Relaxed structures: In0.5625Ga0.4375As0.625P0.375/Al0.1875Ga0.8125As0.4375P0.5625 on GaAs(001)

Each layer is strained to the substrate's lattice, and an alloy is one quasirandom cell.

A superlattice of the two layers (Al4As26Ga29In15P22), relaxed in r2SCAN:
96
Lattice="7.9917 0 0 0 7.9917 0 0 0 34.2057" pbc="T T T"
In 4.027 4.008 0.712
Ga 7.946 3.984 0.723
In 7.972 0.011 0.777
In 4.003 7.984 0.756
P 6.087 3.99 2.144
As 1.899 3.913 2.198
P 5.983 7.989 2.3
As 1.996 0.096 2.393
In 6.016 5.936 3.738
In 6.031 2.048 3.755
Ga 1.946 2.073 3.796
In 1.982 5.934 3.813
P 0.093 2.103 5.24
As 3.895 2.1 5.25
As 4.02 5.888 5.385
As 7.972 5.899 5.414
In 3.955 0.036 6.836
In 0.037 0.1 6.769
Ga 0.031 3.899 6.767
Ga 3.967 3.95 6.82
As 6.01 3.862 8.153
As 1.98 3.969 8.262
As 6.023 0.117 8.366
As 1.959 0.003 8.481
In 6.061 5.922 9.73
Ga 1.985 2.05 9.791
Ga 6.011 2.058 9.78
Ga 1.93 5.922 9.76
P 4.004 2.04 11.039
P 7.989 2.112 11.122
P 0.101 5.866 11.239
As 3.899 5.971 11.16
In 0.011 0.029 12.581
In 3.992 0.097 12.639
Ga 0.008 3.947 12.617
In 3.995 3.915 12.704
P 6.124 3.97 14.03
P 6.016 0.02 14.108
As 1.877 3.86 14.198
As 1.978 0.139 14.259
In 6.079 2.02 15.63
In 6.026 5.967 15.557
In 1.979 5.982 15.672
Ga 1.914 2.013 15.786
As 3.948 2.026 17.137
P 0.052 2.003 17.234
As 4.038 5.974 17.214
As 7.958 5.986 17.269
Ga 4.045 0.023 18.542
Ga 7.954 0.042 18.575
Al 0.003 3.951 18.599
Ga 4 3.978 18.601
As 2.015 0.004 19.918
P 5.986 0.022 19.914
P 2.006 3.996 19.906
P 5.993 3.977 19.902
Ga 5.989 2.009 21.232
Ga 5.958 5.985 21.214
Ga 2.007 2.053 21.256
Ga 2.039 5.943 21.265
As 4.003 2.018 22.642
As 7.988 2.027 22.64
P 4.009 5.97 22.591
As 7.982 5.97 22.616
Ga 3.998 7.928 23.93
Ga 4.006 4.057 24.009
Ga 0.003 7.986 23.981
Al 7.987 4.008 24.072
P 2.021 4.017 25.352
P 5.975 4.016 25.352
As 2.019 7.977 25.355
As 5.977 7.977 25.352
Al 2.055 2.046 26.688
Ga 5.937 2.052 26.681
Ga 5.985 5.944 26.727
Ga 2.006 5.952 26.733
P 4.002 2.017 28.048
As 7.986 2.022 28.03
P 4.001 5.979 28.045
P 7.985 5.969 28.026
Ga 7.945 7.936 29.34
Ga 4.036 7.988 29.339
Ga 3.998 4.004 29.375
Al 7.986 4.051 29.411
P 2.008 4.019 30.693
P 5.98 4.024 30.692
As 1.986 7.976 30.702
P 5.998 7.97 30.692
Ga 6.007 2.006 31.96
Ga 1.977 2.055 32.018
Ga 5.95 5.99 32.05
Ga 2.039 5.944 32.083
As 4.011 1.989 33.329
As 7.967 2.077 33.418
As 7.986 5.915 33.449
P 3.999 6.005 33.393
